Relaxed structures from a DFT study of an adlayer of CN on Ru(0001)

They can include metastable forms and reference structures, such as a clean host or a free molecule. Learned potentials proposed many of the starting structures, and made any amorphous part.

A slab (C9N9Ru64), relaxed in rev-vdW-DF2 with the first 32 atoms held:
82
Lattice="10.8425 0 0 -5.4212 9.3898 0 0 0 22.5" pbc="T T F"
Ru 0 1.565 6
Ru 2.711 1.565 6
Ru 5.421 1.565 6
Ru 8.132 1.565 6
Ru -1.355 3.912 6
Ru 1.355 3.912 6
Ru 4.066 3.912 6
Ru 6.777 3.912 6
Ru -2.711 6.26 6
Ru 0 6.26 6
Ru 2.711 6.26 6
Ru 5.421 6.26 6
Ru -4.066 8.607 6
Ru -1.355 8.607 6
Ru 1.355 8.607 6
Ru 4.066 8.607 6
Ru 1.355 0.783 8.138
Ru 4.066 0.783 8.138
Ru 6.777 0.783 8.138
Ru 9.487 0.783 8.138
Ru 0 3.13 8.138
Ru 2.711 3.13 8.138
Ru 5.421 3.13 8.138
Ru 8.132 3.13 8.138
Ru -1.355 5.477 8.138
Ru 1.355 5.477 8.138
Ru 4.066 5.477 8.138
Ru 6.777 5.477 8.138
Ru -2.711 7.825 8.138
Ru 0 7.825 8.138
Ru 2.711 7.825 8.138
Ru 5.421 7.825 8.138
Ru 4.096 3.935 10.217
Ru 5.423 6.249 10.246
Ru -2.707 6.261 10.243
Ru -1.358 8.586 10.234
Ru 4.087 8.609 10.244
Ru -0.016 1.55 10.289
Ru 2.739 1.578 10.263
Ru 5.433 1.556 10.267
Ru 8.142 1.563 10.265
Ru -1.348 3.918 10.293
Ru 1.373 3.91 10.273
Ru 6.772 3.9 10.29
Ru 0.008 6.264 10.276
Ru 2.72 6.268 10.256
Ru -4.061 8.599 10.263
Ru 1.378 8.606 10.28
Ru 1.375 0.788 12.31
Ru 4.055 0.769 12.314
Ru 6.789 0.785 12.346
Ru 0.041 3.115 12.333
Ru 2.73 3.111 12.307
Ru 8.153 3.129 12.34
Ru 1.386 5.455 12.326
Ru 4.069 5.498 12.312
Ru 6.764 5.482 12.317
Ru -2.702 7.817 12.327
Ru 2.747 7.806 12.329
Ru 5.459 7.809 12.314
Ru 5.428 3.146 12.542
Ru -1.329 5.448 12.498
Ru 0.072 7.809 12.503
Ru 9.503 0.772 12.555
C -1.234 8.515 13.786
C 1.842 2.357 13.919
C -0.068 4.975 13.944
C -2.665 5.849 13.903
C 5.88 1.891 13.99
C 9.045 2.029 13.998
C 4.611 4.248 13.965
C 1.358 7.685 13.993
C 4.779 8.977 13.971
N -2.093 9.084 14.428
N 4.071 5.102 14.612
N 7.2 5.808 14.6
N 5.383 8.138 14.583
N 1.16 1.718 14.662
N 8.644 2.913 14.697
N 0.831 4.892 14.726
N 2.324 7.686 14.694
N 6.288 1.09 14.774

A slab (C9N9Ru64), relaxed in rev-vdW-DF2 with the first 32 atoms held:
82
Lattice="10.8425 0 0 -5.4212 9.3898 0 0 0 22.5" pbc="T T F"
Ru 0 1.565 6
Ru 2.711 1.565 6
Ru 5.421 1.565 6
Ru 8.132 1.565 6
Ru -1.355 3.912 6
Ru 1.355 3.912 6
Ru 4.066 3.912 6
Ru 6.777 3.912 6
Ru -2.711 6.26 6
Ru 0 6.26 6
Ru 2.711 6.26 6
Ru 5.421 6.26 6
Ru -4.066 8.607 6
Ru -1.355 8.607 6
Ru 1.355 8.607 6
Ru 4.066 8.607 6
Ru 1.355 0.783 8.138
Ru 4.066 0.783 8.138
Ru 6.777 0.783 8.138
Ru 9.487 0.783 8.138
Ru 0 3.13 8.138
Ru 2.711 3.13 8.138
Ru 5.421 3.13 8.138
Ru 8.132 3.13 8.138
Ru -1.355 5.477 8.138
Ru 1.355 5.477 8.138
Ru 4.066 5.477 8.138
Ru 6.777 5.477 8.138
Ru -2.711 7.825 8.138
Ru 0 7.825 8.138
Ru 2.711 7.825 8.138
Ru 5.421 7.825 8.138
Ru 1.353 3.918 10.244
Ru 5.407 6.239 10.207
Ru 1.359 8.606 10.236
Ru 5.427 1.532 10.261
Ru 0.003 1.565 10.26
Ru 2.702 1.565 10.279
Ru 8.133 1.562 10.264
Ru -1.336 3.897 10.298
Ru 4.06 3.91 10.272
Ru 6.789 3.928 10.272
Ru -2.72 6.262 10.278
Ru 0.005 6.269 10.289
Ru 2.714 6.259 10.254
Ru -4.072 8.598 10.286
Ru -1.359 8.596 10.252
Ru 4.088 8.593 10.257
Ru 6.775 0.766 12.347
Ru 9.46 0.771 12.31
Ru 5.439 3.148 12.299
Ru 8.104 3.101 12.341
Ru 2.687 3.168 12.329
Ru -1.376 5.483 12.34
Ru 1.367 5.495 12.322
Ru 4.018 5.458 12.323
Ru -2.709 7.823 12.348
Ru 2.722 7.817 12.299
Ru 1.338 0.766 12.397
Ru 4.075 0.771 12.445
Ru 6.784 5.458 12.421
Ru 5.417 7.845 12.384
Ru 0.002 3.162 12.536
Ru -0.033 7.794 12.548
C 2.767 1.563 13.789
C 5.385 1.573 13.787
C 5.419 6.149 13.771
C -1.196 2.338 13.851
C 1.357 8.213 13.894
C 0.651 4.34 13.992
C 7.95 4.942 13.959
C -1.333 7.773 14.029
C -5.189 9.01 14.016
N 8.718 1.79 14.4
N 5.714 2.54 14.45
N 4.475 5.832 14.477
N 2.601 2.494 14.551
N 1.108 5.258 14.613
N 2.354 8.301 14.565
N -2.32 7.829 14.703
N -2.165 4.894 14.899
N 0.411 0.11 15.079

A slab (C9N9Ru64), relaxed in rev-vdW-DF2 with the first 32 atoms held:
82
Lattice="10.8425 0 0 -5.4212 9.3898 0 0 0 22.5" pbc="T T F"
Ru 0 1.565 6
Ru 2.711 1.565 6
Ru 5.421 1.565 6
Ru 8.132 1.565 6
Ru -1.355 3.912 6
Ru 1.355 3.912 6
Ru 4.066 3.912 6
Ru 6.777 3.912 6
Ru -2.711 6.26 6
Ru 0 6.26 6
Ru 2.711 6.26 6
Ru 5.421 6.26 6
Ru -4.066 8.607 6
Ru -1.355 8.607 6
Ru 1.355 8.607 6
Ru 4.066 8.607 6
Ru 1.355 0.783 8.138
Ru 4.066 0.783 8.138
Ru 6.777 0.783 8.138
Ru 9.487 0.783 8.138
Ru 0 3.13 8.138
Ru 2.711 3.13 8.138
Ru 5.421 3.13 8.138
Ru 8.132 3.13 8.138
Ru -1.355 5.477 8.138
Ru 1.355 5.477 8.138
Ru 4.066 5.477 8.138
Ru 6.777 5.477 8.138
Ru -2.711 7.825 8.138
Ru 0 7.825 8.138
Ru 2.711 7.825 8.138
Ru 5.421 7.825 8.138
Ru 2.726 1.575 10.24
Ru 5.421 1.557 10.244
Ru 1.365 3.889 10.243
Ru 4.078 3.918 10.244
Ru 5.424 6.24 10.248
Ru -1.339 8.616 10.245
Ru 0.002 1.588 10.279
Ru 8.127 1.553 10.286
Ru -1.351 3.904 10.267
Ru 6.781 3.918 10.289
Ru 0.012 6.236 10.276
Ru 2.703 6.244 10.251
Ru -2.692 6.253 10.262
Ru -4.061 8.586 10.265
Ru 1.353 8.594 10.272
Ru 4.078 8.589 10.274
Ru 1.365 0.747 12.299
Ru 9.507 0.733 12.32
Ru 4.069 0.773 12.324
Ru 2.742 3.093 12.314
Ru 5.408 3.125 12.318
Ru 8.144 3.109 12.34
Ru 1.387 5.45 12.327
Ru -1.345 5.459 12.345
Ru 4.045 5.453 12.31
Ru -2.709 7.82 12.329
Ru 2.759 7.801 12.316
Ru 5.455 7.807 12.324
Ru 6.799 0.781 12.499
Ru 6.759 5.441 12.542
Ru 0.044 7.772 12.492
Ru 0.02 3.09 12.552
C 5.906 1.792 13.941
C -1.131 8.607 13.859
C -4.384 9.044 13.936
C 2.526 9.375 13.872
C -1.292 2.865 13.997
C 1.385 3.002 13.977
C 5.392 5.482 13.97
C -2.759 5.715 13.973
C 0.866 6.765 13.979
N 3.301 8.743 14.54
N 5.429 2.642 14.638
N 2.393 2.918 14.62
N 4.358 5.544 14.578
N 8.619 2.797 14.741
N -1.829 5.77 14.722
N 1.349 5.921 14.673
N -4.683 8.159 14.681
N -1.661 9.28 14.698

A slab (C10N10Ru64), relaxed in rev-vdW-DF2 with the first 32 atoms held:
84
Lattice="10.8425 0 0 -5.4212 9.3898 0 0 0 22.5" pbc="T T F"
Ru 0 1.565 6
Ru 2.711 1.565 6
Ru 5.421 1.565 6
Ru 8.132 1.565 6
Ru -1.355 3.912 6
Ru 1.355 3.912 6
Ru 4.066 3.912 6
Ru 6.777 3.912 6
Ru -2.711 6.26 6
Ru 0 6.26 6
Ru 2.711 6.26 6
Ru 5.421 6.26 6
Ru -4.066 8.607 6
Ru -1.355 8.607 6
Ru 1.355 8.607 6
Ru 4.066 8.607 6
Ru 1.355 0.783 8.138
Ru 4.066 0.783 8.138
Ru 6.777 0.783 8.138
Ru 9.487 0.783 8.138
Ru 0 3.13 8.138
Ru 2.711 3.13 8.138
Ru 5.421 3.13 8.138
Ru 8.132 3.13 8.138
Ru -1.355 5.477 8.138
Ru 1.355 5.477 8.138
Ru 4.066 5.477 8.138
Ru 6.777 5.477 8.138
Ru -2.711 7.825 8.138
Ru 0 7.825 8.138
Ru 2.711 7.825 8.138
Ru 5.421 7.825 8.138
Ru 2.725 1.567 10.239
Ru 5.395 6.268 10.241
Ru -1.357 8.607 10.24
Ru 1.348 8.599 10.249
Ru -0.001 1.557 10.27
Ru 5.429 1.55 10.26
Ru 8.121 1.574 10.268
Ru -1.357 3.918 10.25
Ru 1.35 3.895 10.251
Ru 4.058 3.912 10.255
Ru 6.797 3.915 10.284
Ru -2.711 6.236 10.264
Ru 2.708 6.239 10.256
Ru 0.013 6.262 10.265
Ru -4.065 8.619 10.262
Ru 4.065 8.62 10.257
Ru 4.097 0.742 12.316
Ru 6.743 0.752 12.314
Ru 9.476 0.768 12.332
Ru -0.008 3.11 12.331
Ru 5.433 3.102 12.319
Ru -2.714 7.83 12.322
Ru -0.029 7.885 12.31
Ru 2.705 7.891 12.309
Ru 5.423 7.867 12.306
Ru -1.371 5.44 12.394
Ru 6.785 5.489 12.41
Ru 1.326 0.751 12.468
Ru 2.698 3.127 12.531
Ru 8.138 3.079 12.549
Ru 1.36 5.456 12.528
Ru 4.035 5.468 12.489
C 5.481 6.325 13.75
C 2.752 1.395 13.79
C 0 6.361 13.755
C 2.709 6.416 13.81
C 4.131 3.819 13.856
C 7.915 4.848 13.86
C 0.063 0.786 13.991
C 7.419 1.893 13.978
C 1.294 3.873 13.961
C -2.749 7.779 14.307
N -1.943 4.324 14.369
N 3.662 0.981 14.493
N -0.078 7.333 14.491
N 5.416 7.282 14.507
N 2.702 7.424 14.501
N 6.853 1.036 14.598
N 9.958 0.893 14.708
N 4.964 3.543 14.684
N 0.921 3.613 15.065
N -2.808 7.658 15.476

A slab (C10N10Ru64), relaxed in rev-vdW-DF2 with the first 32 atoms held:
84
Lattice="10.8425 0 0 -5.4212 9.3898 0 0 0 22.5" pbc="T T F"
Ru 0 1.565 6
Ru 2.711 1.565 6
Ru 5.421 1.565 6
Ru 8.132 1.565 6
Ru -1.355 3.912 6
Ru 1.355 3.912 6
Ru 4.066 3.912 6
Ru 6.777 3.912 6
Ru -2.711 6.26 6
Ru 0 6.26 6
Ru 2.711 6.26 6
Ru 5.421 6.26 6
Ru -4.066 8.607 6
Ru -1.355 8.607 6
Ru 1.355 8.607 6
Ru 4.066 8.607 6
Ru 1.355 0.783 8.138
Ru 4.066 0.783 8.138
Ru 6.777 0.783 8.138
Ru 9.487 0.783 8.138
Ru 0 3.13 8.138
Ru 2.711 3.13 8.138
Ru 5.421 3.13 8.138
Ru 8.132 3.13 8.138
Ru -1.355 5.477 8.138
Ru 1.355 5.477 8.138
Ru 4.066 5.477 8.138
Ru 6.777 5.477 8.138
Ru -2.711 7.825 8.138
Ru 0 7.825 8.138
Ru 2.711 7.825 8.138
Ru 5.421 7.825 8.138
Ru 5.426 1.56 10.243
Ru 1.369 3.916 10.212
Ru 5.407 6.246 10.211
Ru 1.357 8.607 10.248
Ru 0.011 1.577 10.272
Ru 2.737 1.583 10.287
Ru 8.133 1.562 10.296
Ru -1.339 3.906 10.27
Ru 4.051 3.911 10.279
Ru 6.783 3.924 10.272
Ru 2.704 6.239 10.277
Ru -2.714 6.263 10.261
Ru 0.034 6.271 10.283
Ru -4.064 8.594 10.262
Ru -1.32 8.623 10.261
Ru 4.083 8.6 10.271
Ru 1.358 0.786 12.319
Ru 9.519 0.77 12.34
Ru 5.45 3.16 12.314
Ru 8.136 3.16 12.342
Ru -1.347 5.476 12.317
Ru 4.08 5.489 12.325
Ru -2.7 7.831 12.299
Ru 2.75 7.832 12.313
Ru 4.098 0.8 12.397
Ru -0.056 3.095 12.413
Ru 6.838 5.48 12.436
Ru 0.042 7.834 12.407
Ru 5.456 7.877 12.423
Ru 6.82 0.81 12.524
Ru 2.792 3.136 12.475
Ru 1.404 5.537 12.469
C 1.169 3.794 13.726
C 5.456 6.244 13.761
C -1.33 8.593 13.752
C 6.496 2.153 13.927
C 2.426 9.261 13.917
C -1.17 2.47 13.972
C -2.778 5.273 13.972
C -4.961 9.034 13.971
C 3.491 2.067 14.059
C 0.836 6.69 14.06
N 2.125 4.355 14.277
N -2.228 8.11 14.426
N 4.594 5.829 14.516
N 0.924 0.514 14.647
N 6.22 3.103 14.605
N 3.102 8.552 14.608
N -1.795 5.26 14.652
N 9.253 2.236 15.054
N 3.696 1.764 15.185
N 0.708 6.985 15.199

A slab (C10N10Ru64), relaxed in rev-vdW-DF2 with the first 32 atoms held:
84
Lattice="10.8425 0 0 -5.4212 9.3898 0 0 0 22.5" pbc="T T F"
Ru 0 1.565 6
Ru 2.711 1.565 6
Ru 5.421 1.565 6
Ru 8.132 1.565 6
Ru -1.355 3.912 6
Ru 1.355 3.912 6
Ru 4.066 3.912 6
Ru 6.777 3.912 6
Ru -2.711 6.26 6
Ru 0 6.26 6
Ru 2.711 6.26 6
Ru 5.421 6.26 6
Ru -4.066 8.607 6
Ru -1.355 8.607 6
Ru 1.355 8.607 6
Ru 4.066 8.607 6
Ru 1.355 0.783 8.138
Ru 4.066 0.783 8.138
Ru 6.777 0.783 8.138
Ru 9.487 0.783 8.138
Ru 0 3.13 8.138
Ru 2.711 3.13 8.138
Ru 5.421 3.13 8.138
Ru 8.132 3.13 8.138
Ru -1.355 5.477 8.138
Ru 1.355 5.477 8.138
Ru 4.066 5.477 8.138
Ru 6.777 5.477 8.138
Ru -2.711 7.825 8.138
Ru 0 7.825 8.138
Ru 2.711 7.825 8.138
Ru 5.421 7.825 8.138
Ru 2.726 1.567 10.239
Ru 5.395 6.268 10.241
Ru -1.357 8.607 10.24
Ru 1.348 8.599 10.249
Ru -0.001 1.557 10.27
Ru 5.43 1.551 10.26
Ru 8.121 1.574 10.267
Ru -1.356 3.919 10.251
Ru 1.351 3.895 10.251
Ru 4.058 3.912 10.254
Ru 6.798 3.914 10.284
Ru -2.711 6.236 10.263
Ru 2.707 6.239 10.255
Ru 0.013 6.262 10.265
Ru -4.064 8.619 10.262
Ru 4.065 8.62 10.256
Ru 4.098 0.742 12.315
Ru 6.744 0.752 12.315
Ru 9.476 0.768 12.331
Ru -0.008 3.109 12.332
Ru 5.434 3.102 12.319
Ru -2.713 7.83 12.323
Ru -0.029 7.885 12.311
Ru 2.705 7.891 12.309
Ru 5.423 7.867 12.306
Ru -1.37 5.44 12.393
Ru 6.786 5.489 12.409
Ru 1.326 0.751 12.468
Ru 2.699 3.126 12.528
Ru 1.36 5.456 12.53
Ru 4.036 5.467 12.49
Ru 8.14 3.078 12.55
C 5.48 6.325 13.749
C 2.752 1.393 13.79
C 0.001 6.362 13.756
C 2.709 6.417 13.81
C 4.134 3.824 13.853
C 7.917 4.846 13.859
C 0.063 0.785 13.99
C 7.425 1.889 13.979
C 1.296 3.873 13.96
C -2.749 7.781 14.308
N -1.94 4.322 14.365
N 3.662 0.983 14.496
N -0.079 7.334 14.492
N 5.418 7.285 14.505
N 2.702 7.424 14.503
N 6.859 1.032 14.599
N 9.96 0.892 14.711
N 4.97 3.532 14.674
N 0.931 3.612 15.066
N -2.807 7.662 15.477

A slab (C10N10Ru64), relaxed in rev-vdW-DF2 with the first 32 atoms held:
84
Lattice="10.8425 0 0 -5.4212 9.3898 0 0 0 22.5" pbc="T T F"
Ru 0 1.565 6
Ru 2.711 1.565 6
Ru 5.421 1.565 6
Ru 8.132 1.565 6
Ru -1.355 3.912 6
Ru 1.355 3.912 6
Ru 4.066 3.912 6
Ru 6.777 3.912 6
Ru -2.711 6.26 6
Ru 0 6.26 6
Ru 2.711 6.26 6
Ru 5.421 6.26 6
Ru -4.066 8.607 6
Ru -1.355 8.607 6
Ru 1.355 8.607 6
Ru 4.066 8.607 6
Ru 1.355 0.783 8.138
Ru 4.066 0.783 8.138
Ru 6.777 0.783 8.138
Ru 9.487 0.783 8.138
Ru 0 3.13 8.138
Ru 2.711 3.13 8.138
Ru 5.421 3.13 8.138
Ru 8.132 3.13 8.138
Ru -1.355 5.477 8.138
Ru 1.355 5.477 8.138
Ru 4.066 5.477 8.138
Ru 6.777 5.477 8.138
Ru -2.711 7.825 8.138
Ru 0 7.825 8.138
Ru 2.711 7.825 8.138
Ru 5.421 7.825 8.138
Ru 5.427 1.561 10.236
Ru 1.374 3.899 10.22
Ru 5.415 6.259 10.235
Ru 1.359 8.605 10.246
Ru 0.002 1.568 10.276
Ru 2.734 1.572 10.253
Ru 8.126 1.555 10.295
Ru -1.335 3.906 10.277
Ru 4.065 3.918 10.256
Ru 6.781 3.923 10.277
Ru 2.698 6.246 10.265
Ru -2.709 6.255 10.262
Ru 0.028 6.26 10.285
Ru -4.07 8.596 10.275
Ru -1.328 8.623 10.271
Ru 4.077 8.604 10.271
Ru 9.501 0.761 12.347
Ru 8.133 3.136 12.332
Ru 5.419 3.151 12.311
Ru -1.356 5.469 12.326
Ru 4.061 5.478 12.312
Ru -2.714 7.811 12.307
Ru 2.737 7.835 12.311
Ru 1.313 0.742 12.4
Ru 4.106 0.764 12.38
Ru -0.052 3.089 12.445
Ru 2.731 3.175 12.359
Ru 0.032 7.818 12.401
Ru 5.437 7.833 12.359
Ru 6.785 0.819 12.53
Ru 1.398 5.535 12.463
Ru 6.82 5.461 12.484
C 1.184 3.84 13.742
C 2.618 1.503 13.808
C 5.482 6.027 13.832
C -1.315 8.533 13.765
C 2.377 9.259 13.917
C 6.129 1.987 13.978
C -1.2 2.474 13.961
C -2.775 5.199 13.981
C -4.904 9.266 14.038
C 0.804 6.655 14.06
N 2.188 4.319 14.277
N 4.514 5.992 14.55
N -2.203 8.056 14.452
N 5.718 2.922 14.607
N 2.979 8.479 14.6
N -1.81 5.218 14.686
N 3.079 1.626 14.906
N 9.049 2.249 14.964
N -5.133 8.909 15.142
N 0.675 6.924 15.206

A slab (C12N12Ru64), relaxed in rev-vdW-DF2 with the first 32 atoms held:
88
Lattice="10.8425 0 0 -5.4212 9.3898 0 0 0 22.5" pbc="T T F"
Ru 0 1.565 6
Ru 2.711 1.565 6
Ru 5.421 1.565 6
Ru 8.132 1.565 6
Ru -1.355 3.912 6
Ru 1.355 3.912 6
Ru 4.066 3.912 6
Ru 6.777 3.912 6
Ru -2.711 6.26 6
Ru 0 6.26 6
Ru 2.711 6.26 6
Ru 5.421 6.26 6
Ru -4.066 8.607 6
Ru -1.355 8.607 6
Ru 1.355 8.607 6
Ru 4.066 8.607 6
Ru 1.355 0.783 8.138
Ru 4.066 0.783 8.138
Ru 6.777 0.783 8.138
Ru 9.487 0.783 8.138
Ru 0 3.13 8.138
Ru 2.711 3.13 8.138
Ru 5.421 3.13 8.138
Ru 8.132 3.13 8.138
Ru -1.355 5.477 8.138
Ru 1.355 5.477 8.138
Ru 4.066 5.477 8.138
Ru 6.777 5.477 8.138
Ru -2.711 7.825 8.138
Ru 0 7.825 8.138
Ru 2.711 7.825 8.138
Ru 5.421 7.825 8.138
Ru 0.005 1.548 10.245
Ru 2.697 1.557 10.248
Ru 1.35 3.922 10.249
Ru 4.074 3.912 10.246
Ru 6.774 3.916 10.242
Ru -2.71 6.261 10.228
Ru 2.718 6.267 10.243
Ru 5.421 1.551 10.276
Ru 8.147 1.555 10.271
Ru -1.339 3.911 10.251
Ru 0.006 6.254 10.278
Ru 5.43 6.253 10.283
Ru -4.038 8.616 10.272
Ru -1.361 8.601 10.267
Ru 1.376 8.611 10.258
Ru 4.06 8.604 10.259
Ru 2.73 3.161 12.297
Ru 5.437 3.164 12.331
Ru 8.115 3.178 12.299
Ru 0.034 7.854 12.344
Ru 1.374 0.765 12.425
Ru 6.778 0.763 12.408
Ru 0.01 3.211 12.366
Ru 4.034 5.423 12.383
Ru 6.828 5.436 12.367
Ru -1.375 5.452 12.362
Ru 1.384 5.455 12.375
Ru 5.427 7.846 12.372
Ru 4.096 0.792 12.479
Ru 9.496 0.771 12.466
Ru -2.733 7.9 12.5
Ru 2.716 7.873 12.466
C 8.107 1.648 13.745
N 0.027 1.715 13.693
C -2.636 6.408 13.742
C 0.012 6.091 13.848
C 5.438 6.114 13.805
C 2.651 6.417 13.763
C 5.253 0.133 13.921
C 3.109 1.777 13.874
C 3.87 8.661 14.003
C -3.523 8.738 14.146
C 5.501 3.231 14.307
N -2.725 5.328 14.323
N 2.768 5.336 14.336
C 0.003 2.813 14.371
N 8.175 2.532 14.574
N 2.647 2.578 14.637
N 0.736 9.206 14.645
N 5.482 6.312 14.982
N -0.04 6.368 15.007
N 4.084 8.784 15.167
N -3.821 9.03 15.252
N 5.508 3.187 15.482
C -0.014 3.233 15.684
N -0.037 3.66 16.773

A slab (C12N12Ru64), relaxed in rev-vdW-DF2 with the first 32 atoms held:
88
Lattice="10.8425 0 0 -5.4212 9.3898 0 0 0 22.5" pbc="T T F"
Ru 0 1.565 6
Ru 2.711 1.565 6
Ru 5.421 1.565 6
Ru 8.132 1.565 6
Ru -1.355 3.912 6
Ru 1.355 3.912 6
Ru 4.066 3.912 6
Ru 6.777 3.912 6
Ru -2.711 6.26 6
Ru 0 6.26 6
Ru 2.711 6.26 6
Ru 5.421 6.26 6
Ru -4.066 8.607 6
Ru -1.355 8.607 6
Ru 1.355 8.607 6
Ru 4.066 8.607 6
Ru 1.355 0.783 8.138
Ru 4.066 0.783 8.138
Ru 6.777 0.783 8.138
Ru 9.487 0.783 8.138
Ru 0 3.13 8.138
Ru 2.711 3.13 8.138
Ru 5.421 3.13 8.138
Ru 8.132 3.13 8.138
Ru -1.355 5.477 8.138
Ru 1.355 5.477 8.138
Ru 4.066 5.477 8.138
Ru 6.777 5.477 8.138
Ru -2.711 7.825 8.138
Ru 0 7.825 8.138
Ru 2.711 7.825 8.138
Ru 5.421 7.825 8.138
Ru 8.127 1.566 10.225
Ru 1.371 3.908 10.247
Ru -0.001 1.551 10.271
Ru 2.706 1.557 10.253
Ru 5.424 1.558 10.261
Ru -1.346 3.905 10.264
Ru 4.061 3.901 10.26
Ru 6.778 3.925 10.267
Ru -2.699 6.238 10.266
Ru 0 6.244 10.272
Ru 2.716 6.25 10.254
Ru 5.437 6.247 10.281
Ru -4.049 8.602 10.285
Ru -1.356 8.6 10.277
Ru 1.373 8.61 10.267
Ru 4.071 8.602 10.264
Ru 0.002 3.147 12.345
Ru 5.434 3.146 12.345
Ru 8.133 3.141 12.315
Ru 2.72 7.814 12.346
Ru 4.132 0.747 12.405
Ru 1.363 0.774 12.355
Ru 6.787 0.778 12.355
Ru 9.529 0.762 12.416
Ru 2.711 3.135 12.35
Ru -1.305 5.414 12.418
Ru 1.404 5.447 12.371
Ru 6.763 5.423 12.427
Ru 4.051 5.46 12.372
Ru 0.044 7.847 12.355
Ru 5.414 7.832 12.369
Ru -2.7 7.86 12.398
N -2.669 6.247 13.664
C 2.905 1.433 13.848
C 8.231 1.56 13.754
C 5.299 0.131 13.946
C 10.621 0.125 13.944
C 2.697 4.772 13.921
C 5.254 6.135 13.885
C 0.222 6.197 13.867
C 5.406 3.143 14.322
C -0.096 3.21 14.32
C -2.654 7.365 14.342
C 2.772 7.832 14.325
N 8.055 2.557 14.443
N 2.411 1.678 14.906
N -5.1 9.065 14.9
N 5.729 6.095 14.978
N -0.119 6.343 14.999
N 2.73 4.608 15.1
N 0.299 9.387 15.05
N 5.339 3.099 15.495
N -0.198 3.239 15.491
N 2.853 7.828 15.497
C -2.571 7.753 15.662
N -2.474 8.175 16.75

A slab (C12N12Ru64), relaxed in rev-vdW-DF2 with the first 32 atoms held:
88
Lattice="10.8425 0 0 -5.4212 9.3898 0 0 0 22.5" pbc="T T F"
Ru 0 1.565 6
Ru 2.711 1.565 6
Ru 5.421 1.565 6
Ru 8.132 1.565 6
Ru -1.355 3.912 6
Ru 1.355 3.912 6
Ru 4.066 3.912 6
Ru 6.777 3.912 6
Ru -2.711 6.26 6
Ru 0 6.26 6
Ru 2.711 6.26 6
Ru 5.421 6.26 6
Ru -4.066 8.607 6
Ru -1.355 8.607 6
Ru 1.355 8.607 6
Ru 4.066 8.607 6
Ru 1.355 0.783 8.138
Ru 4.066 0.783 8.138
Ru 6.777 0.783 8.138
Ru 9.487 0.783 8.138
Ru 0 3.13 8.138
Ru 2.711 3.13 8.138
Ru 5.421 3.13 8.138
Ru 8.132 3.13 8.138
Ru -1.355 5.477 8.138
Ru 1.355 5.477 8.138
Ru 4.066 5.477 8.138
Ru 6.777 5.477 8.138
Ru -2.711 7.825 8.138
Ru 0 7.825 8.138
Ru 2.711 7.825 8.138
Ru 5.421 7.825 8.138
Ru 8.13 1.568 10.237
Ru -1.355 3.905 10.243
Ru 1.365 3.912 10.24
Ru 4.072 3.907 10.249
Ru 6.776 3.918 10.239
Ru -2.706 6.262 10.229
Ru 2.707 6.264 10.229
Ru 0.002 1.556 10.26
Ru 2.716 1.565 10.264
Ru 5.419 1.561 10.253
Ru 0.004 6.233 10.252
Ru 5.429 6.27 10.286
Ru -4.037 8.61 10.3
Ru -1.363 8.593 10.293
Ru 1.381 8.603 10.292
Ru 4.053 8.603 10.29
Ru 6.762 0.833 12.348
Ru -0.004 3.178 12.329
Ru 2.699 3.172 12.317
Ru 5.418 3.182 12.33
Ru 8.119 3.16 12.306
Ru 1.337 0.802 12.377
Ru 4.131 0.811 12.44
Ru 9.559 0.779 12.419
Ru -1.376 5.441 12.357
Ru 1.389 5.44 12.365
Ru 4.038 5.443 12.355
Ru 6.816 5.432 12.369
Ru 0.014 7.861 12.376
Ru 5.43 7.883 12.366
Ru -2.712 7.911 12.572
Ru 2.721 7.92 12.57
C 2.781 1.584 13.746
C 5.451 6.197 13.744
C -2.695 6.353 13.72
C 2.732 6.365 13.72
C 8.326 1.589 13.761
C 0.016 6.224 13.816
C 0.037 9.122 13.862
C -0.129 0.37 14.017
C -0.087 3.345 14.294
C 5.311 3.498 14.284
N -2.739 5.258 14.294
N 2.689 5.281 14.309
N 5.367 0.742 14.515
N 7.947 2.443 14.529
N 2.593 2.502 14.518
C -2.648 8.368 14.523
C 2.659 8.408 14.517
N 5.397 6.872 14.737
N -0.003 6.369 15.003
N 0.271 0.365 15.134
N 5.22 3.72 15.435
N -0.187 3.411 15.464
N -2.514 8.546 15.676
N 2.597 8.629 15.667
